Relaxed structures from a DFT study of the reaction HCl* → Cl* + H* on Si-terminated tetragonal MoSi2(112) precovered with 4.8 Cl per nm²

They can include metastable forms and reference structures, such as a clean host or a free molecule. Learned potentials proposed many of the starting structures, and made any amorphous part.

A slab (Cl6Mo24Si60), relaxed in rev-vdW-DF2 with the first 48 atoms held:
90
Lattice="12.8556 0 0 -3.222 9.6417 0 0 0 25" pbc="T T F"
Si 3.178 3.18 6
Si 9.606 3.18 6
Si -0.039 6.394 6
Si 6.389 6.394 6
Si 3.172 9.608 6
Si 9.6 9.608 6
Si 5.609 2.397 6.673
Si 12.036 2.397 6.673
Si 2.392 5.611 6.673
Si 8.82 5.611 6.673
Si -0.825 8.825 6.673
Si 5.603 8.825 6.673
Mo 1.581 1.583 7.321
Mo 8.009 1.583 7.321
Mo 4.793 4.797 7.321
Mo 11.22 4.797 7.321
Mo 1.576 8.011 7.321
Mo 8.004 8.011 7.321
Si 3.982 0.769 7.968
Si 10.41 0.769 7.968
Si 0.765 3.983 7.968
Si 7.193 3.983 7.968
Si 3.977 7.197 7.968
Si 10.404 7.197 7.968
Si 3.196 3.199 8.641
Si 9.624 3.199 8.641
Si -0.02 6.413 8.641
Si 6.407 6.413 8.641
Si 3.191 9.627 8.641
Si 9.619 9.627 8.641
Mo 5.597 2.385 9.289
Mo 12.024 2.385 9.289
Mo 2.38 5.599 9.289
Mo 8.808 5.599 9.289
Mo -0.836 8.813 9.289
Mo 5.591 8.813 9.289
Si 1.57 1.571 9.937
Si 7.997 1.571 9.937
Si 4.781 4.785 9.937
Si 11.209 4.785 9.937
Si 1.564 7.999 9.937
Si 7.992 7.999 9.937
Si 4 0.787 10.609
Si 10.428 0.787 10.609
Si 0.784 4.001 10.609
Si 7.212 4.001 10.609
Si 3.995 7.215 10.609
Si 10.423 7.215 10.609
Mo 9.619 3.188 11.248
Mo -0.012 6.403 11.248
Mo 3.189 3.2 11.254
Mo 6.405 6.409 11.255
Mo 3.186 9.619 11.251
Mo 9.606 9.626 11.276
Si 5.603 8.817 11.83
Si 5.615 2.401 11.85
Si 2.387 5.608 11.858
Si 8.827 5.62 11.857
Si -0.819 8.844 11.855
Si 12.041 2.389 11.986
Si 1.593 1.603 12.703
Si 7.983 1.585 12.746
Si 11.228 4.777 12.723
Si 1.586 8.003 12.742
Si 4.794 4.79 12.756
Si 8.03 7.998 12.756
Mo 4.016 0.791 13.127
Mo 7.213 4.007 13.121
Mo 10.445 7.208 13.121
Mo 10.398 0.793 13.172
Mo 0.837 4.048 13.182
Mo 4.006 7.22 13.153
Si 3.214 3.143 13.827
Si 9.585 3.171 13.826
Si 6.434 6.349 13.85
Si -0.028 6.372 13.806
Si -3.1 9.531 13.848
Si 3.148 9.618 13.847
Si 5.638 8.804 14.266
Si 5.658 2.448 14.457
Si 8.995 5.529 14.454
Si 2.564 5.579 14.452
Si -0.56 8.693 14.467
Si 11.663 1.461 15.127
Cl 0.02 3.224 15.481
Cl 5.683 2.452 16.55
Cl 2.52 5.581 16.545
Cl 8.994 5.601 16.547
Cl -0.625 8.754 16.557
Cl 11.385 0.874 17.084
